Relaxed crystal structures

Cr3SBr7 (P3m1), relaxed in r2SCAN+rVV10:
{"group": "P3m1", "cell": {"a": 7.206, "c": 6.04}, "sites": [["Cr", "3d", 0.1609, 0.8391, 0], ["S", "1a", 0, 0, 0.2021], ["Br", "1b", "1/3", "2/3", 0.7553], ["Br", "3d", 0.4971, 0.5029, 0.2308], ["Br", "3d", 0.8371, 0.1629, 0.7557]]}

ReS2Br8 (C2/m), relaxed in r2SCAN+rVV10:
{"group": "C2/m", "cell": {"a": 7.31, "b": 10.321, "c": 8.33, "beta": 84.74}, "sites": [["Re", "2a", 0, 0, 0], ["Br", "4g", 0, 0.2405, 0], ["Br", "4i", 0.1935, 0, 0.2245], ["S", "4i", 0.731, 0, 0.176], ["Br", "8j", 0.7159, 0.1645, 0.3541]]}

ReS2Br8 (C2/m), relaxed in r2SCAN+rVV10:
{"group": "C2/m", "cell": {"a": 7.446, "b": 10.426, "c": 8.451, "beta": 83.05}, "sites": [["Re", "2a", 0, 0, 0], ["Br", "4g", 0, 0.236, 0], ["Br", "4i", 0.1922, 0, 0.2206], ["S", "4i", 0.7221, 0, 0.185], ["Br", "8j", 0.7151, 0.1637, 0.3521]]}

OsSBr9 (R3), relaxed in r2SCAN+rVV10:
{"group": "R3", "cell": {"a": 11.202, "c": 10.262}, "sites": [["Os", "3a", 0, 0, 0], ["S", "3a", 0, 0, 0.3939], ["Br", "9b", 1.0007, 0.8187, 0.1306], ["Br", "9b", 0.0106, 0.182, 0.8532], ["Br", "9b", 0.0732, 0.2087, 0.4787]]}

OsSBr9 (P1), relaxed in r2SCAN+rVV10:
{"group": "P1", "cell": {"a": 6.57, "b": 8.164, "c": 6.841, "alpha": 103.23, "beta": 96.32, "gamma": 96.69}, "sites": [["Os", "1a", 0, 0, 0], ["S", "1a", 0.4194, 0.3936, 0.3725], ["Br", "1a", 0.1898, 0.0299, 0.3417], ["Br", "1a", 0.3146, 0.084, 0.8698], ["Br", "1a", 0.9411, 0.2979, 0.0842], ["Br", "1a", 0.8014, 0.9438, 0.6647], ["Br", "1a", 0.6754, 0.9214, 0.133], ["Br", "1a", 0.05, 0.6925, 0.9376], ["Br", "1a", 0.5607, 0.6016, 0.2444], ["Br", "1a", 0.2537, 0.5439, 0.6165], ["Br", "1a", 0.6747, 0.3279, 0.5589]]}

CrOsBr8 (P2), relaxed in r2SCAN+rVV10:
{"group": "P2", "cell": {"a": 6.365, "b": 7.278, "c": 6.259, "beta": 108.13}, "sites": [["Os", "1a", 0, 0.13, 0], ["Cr", "1b", 0, 0.8451, 0.5], ["Br", "2e", 0.2328, 0.1075, 0.7473], ["Br", "2e", 0.7705, 0.8741, 0.76], ["Br", "2e", 0.2421, 0.3548, 0.2246], ["Br", "2e", 0.7479, 0.6227, 0.2814]]}

CrOsBr8 (C2), relaxed in r2SCAN+rVV10:
{"group": "C2", "cell": {"a": 12.979, "b": 7.299, "c": 6.265, "beta": 110.51}, "sites": [["Os", "2a", 0, 0.13, 0], ["Cr", "2b", 0, 0.8444, 0.5], ["Br", "4c", 0.1166, 0.1039, 0.7601], ["Br", "4c", 0.8851, 0.8754, 0.7468], ["Br", "4c", 0.1188, 0.3541, 0.2369], ["Br", "4c", 0.8763, 0.6204, 0.2703]]}

OsSBr7 (Cm), relaxed in r2SCAN+rVV10:
{"group": "Cm", "cell": {"a": 9.531, "b": 8.285, "c": 7.774, "beta": 117.07}, "sites": [["Os", "2a", 0, 0, 0], ["S", "2a", 0.2576, 0, 0.2836], ["Br", "2a", 0.8774, 0, 0.2118], ["Br", "2a", 0.1353, 0, 0.7992], ["Br", "2a", 0.7374, 0, 0.7034], ["Br", "4b", 0.0037, 0.293, 0.0006], ["Br", "4b", 0.265, 0.2051, 0.4726]]}

OsSBr7 (P1), relaxed in r2SCAN+rVV10:
{"group": "P1", "cell": {"a": 6.285, "b": 6.266, "c": 8.003, "alpha": 110.87, "beta": 111.47, "gamma": 80.71}, "sites": [["Os", "1a", 0, 0, 0], ["S", "1a", 0.2568, 0.2544, 0.2863], ["Br", "1a", 0.7998, 0.9377, 0.185], ["Br", "1a", 0.2159, 0.0723, 0.8285], ["Br", "1a", 0.7341, 0.7476, 0.6967], ["Br", "1a", 0.7588, 0.3369, 0.9685], ["Br", "1a", 0.2489, 0.6666, 0.0331], ["Br", "1a", 0.0534, 0.4798, 0.463], ["Br", "1a", 0.463, 0.0511, 0.4762]]}
